Relaxed surfaces of ZrGa3Hf9C6SbIn (P3m1)

Miller indices refer to the conventional cell with roughly a = 3.3 Å, c = 36.2 Å. A slab's termination, or an adsorbate's site, needn't be the most stable one. Unless it was free, the lattice is the bulk crystal's, which may come from another functional.

A (0001) slab (6 C, 3 Ga, 9 Hf, 1 In, 1 Sb and 1 Zr atoms, net moment 0.9 μB), relaxed in r2SCAN with the first 15 atoms held:
21
Lattice="3.3034 0 0 -1.6517 2.8608 0 0 0 48.2868" pbc="T T F"
Hf 0 1.907 12.427
C 0 0 13.805
Hf 1.652 0.954 14.971
Ga 0 1.907 17.206
Hf 1.652 0.954 19.438
C 0 0 20.607
Hf 0 1.907 21.991
C 1.652 0.954 23.375
Hf 0 0 24.545
Ga 0 1.907 26.773
Zr 0 0 28.981
Ga 0 1.907 31.171
Hf 1.652 0.954 33.367
C 0 0 34.559
Hf 0 1.907 35.922
In 0 1.907 7.39
Hf 0 0 9.882
C 1.652 0.954 11.045
C 1.652 0.954 37.315
Hf 0 0 38.479
Sb 0 1.907 40.893

A (01-12) slab (24 C, 12 Ga, 36 Hf, 4 In, 4 Sb and 4 Zr atoms, net moment 2.2 μB), relaxed in r2SCAN with the first 50 atoms held:
84
Lattice="3.3034 0 0 0 36.6434 0 0 0 31.098" pbc="T T F"
C 1.652 18.796 12.231
C 1.652 5.982 12.326
Hf 1.652 29.913 12.404
C 0 21.678 12.741
Hf 0 7.477 13.055
C 0 31.429 13.13
Zr 1.652 0.472 13.197
Ga 1.652 25.186 13.151
Hf 0 17.802 13.353
Hf 0 27.54 13.745
Ga 0 2.783 13.797
C 1.652 9 13.779
Hf 1.652 20.466 13.898
Hf 1.652 32.734 13.889
Hf 1.652 5.102 14.396
Hf 0 23.129 14.442
Hf 0 10.306 14.538
C 1.652 28.844 14.504
Ga 0 35.083 14.483
In 1.652 15.6 14.667
Sb 1.652 12.728 15.121
C 0 19.243 15.057
C 0 6.428 15.151
Hf 0 30.359 15.23
C 1.652 22.125 15.566
Hf 1.652 7.923 15.88
Zr 0 0.918 16.022
Ga 0 25.633 15.977
C 1.652 31.876 15.956
Hf 1.652 18.248 16.179
Ga 1.652 3.23 16.622
C 0 9.447 16.605
Hf 1.652 27.987 16.571
Hf 0 20.913 16.723
Hf 0 33.18 16.715
Hf 0 5.549 17.221
Hf 1.652 23.575 17.268
C 0 29.291 17.33
Ga 1.652 35.53 17.309
Hf 1.652 10.752 17.364
In 0 16.047 17.493
Sb 0 13.175 17.947
C 1.652 19.689 17.882
C 1.652 6.875 17.977
Hf 1.652 30.806 18.056
C 0 22.572 18.392
Hf 0 8.37 18.706
Zr 1.652 1.365 18.848
C 0 32.323 18.781
Hf 0 18.695 19.005
Ga 1.652 24.369 7.961
Hf 0 26.725 8.213
C 1.652 28.013 8.846
Hf 0 22.208 8.929
Hf 0 29.471 9.715
C 1.652 21.17 9.923
Ga 0 24.74 10.286
C 1.652 30.991 10.3
Zr 0 0.089 10.621
Ga 1.652 2.442 10.851
Hf 1.652 27.059 10.943
Hf 0 32.276 11.067
Hf 0 20.061 11.203
Hf 1.652 22.733 11.621
Hf 0 4.636 11.707
C 0 28.415 11.676
Ga 1.652 34.643 11.74
Hf 1.652 21.325 19.426
Hf 1.652 33.62 19.422
Ga 0 3.634 19.502
C 1.652 9.888 19.453
Ga 0 35.873 19.497
Hf 1.652 6.039 20.043
Hf 0 11.229 20.17
In 1.652 16.501 20.352
C 0 20.216 20.742
C 0 7.334 20.827
Sb 1.652 13.645 20.946
Hf 1.652 8.848 21.43
Hf 1.652 19.178 21.712
C 0 10.33 22.298
Hf 1.652 11.628 22.966
In 0 16.934 23.093
Sb 0 13.944 24.01

A (01-13) slab (24 C, 12 Ga, 36 Hf, 4 In, 4 Sb and 4 Zr atoms, net moment 1.3 μB), relaxed in r2SCAN with the first 45 atoms held:
84
Lattice="3.3034 0 0 -1.6517 37.1976 0 0 0 29.6806" pbc="T T F"
Hf 1.652 29.98 11.963
C 0 8.573 12.139
Zr 0 0.025 12.206
In 0 15.221 12.523
Ga 1.652 2.375 12.629
C 1.652 18.883 12.635
C 0 31.548 12.572
Hf 1.652 9.932 12.797
C 0 21.795 12.924
Hf 0 4.733 13.05
Ga 1.652 25.325 13.067
Sb 0 12.392 13.194
Hf 1.652 32.906 13.23
Hf 0 27.716 13.48
Ga 0 35.294 13.644
C 1.652 6.113 13.703
Hf 0 17.976 13.83
C 1.652 29.075 14.138
Hf 1.652 20.675 14.17
Hf 0 7.659 14.316
Hf 0 23.371 14.511
Hf 0 30.641 14.747
C 1.652 9.233 14.923
Zr 1.652 0.685 14.99
In 1.652 15.881 15.307
Ga 0 3.035 15.412
C 0 19.543 15.418
C 1.652 32.208 15.355
Hf 0 10.592 15.581
C 1.652 22.455 15.708
Hf 1.652 5.393 15.833
Ga 0 25.985 15.851
Sb 1.652 13.052 15.977
Hf 0 33.566 16.013
Hf 1.652 28.376 16.264
Ga 1.652 35.954 16.427
C 0 6.773 16.486
Hf 1.652 18.636 16.613
C 0 29.735 16.922
Hf 0 21.335 16.953
Hf 1.652 8.319 17.1
Hf 1.652 24.031 17.294
Hf 1.652 31.301 17.531
C 0 9.893 17.707
Zr 0 1.345 17.773
Ga 1.652 24.113 7.954
Hf 0 26.482 8.028
C 1.652 27.817 8.558
Hf 0 22.027 9.083
Hf 0 29.333 9.316
Zr 0 36.668 9.679
Ga 0 1.846 9.77
C 1.652 30.896 9.785
C 1.652 21.079 10.158
Ga 0 24.658 10.242
Hf 1.652 4.132 10.398
Hf 0 32.235 10.449
Hf 1.652 27.022 10.722
C 0 5.498 10.9
Ga 1.652 34.649 10.936
C 0 28.431 11.352
Hf 0 20.053 11.516
Hf 1.652 7.02 11.651
Hf 1.652 22.757 11.727
In 0 16.523 18.122
C 1.652 20.209 18.199
C 0 32.781 18.221
Ga 1.652 3.661 18.265
Hf 1.652 11.29 18.336
C 0 23.127 18.484
Hf 0 6.106 18.615
Ga 0 36.432 18.557
Hf 1.652 34.166 18.692
Sb 0 13.75 18.924
C 1.652 7.463 19.294
Hf 0 19.24 19.437
Hf 1.652 21.947 19.598
Hf 0 9.022 19.774
C 1.652 10.572 20.522
In 1.652 17.045 20.948
C 0 20.979 21.007
Hf 0 11.924 21.085
Hf 1.652 20.035 21.999
Sb 1.652 14.259 22.149
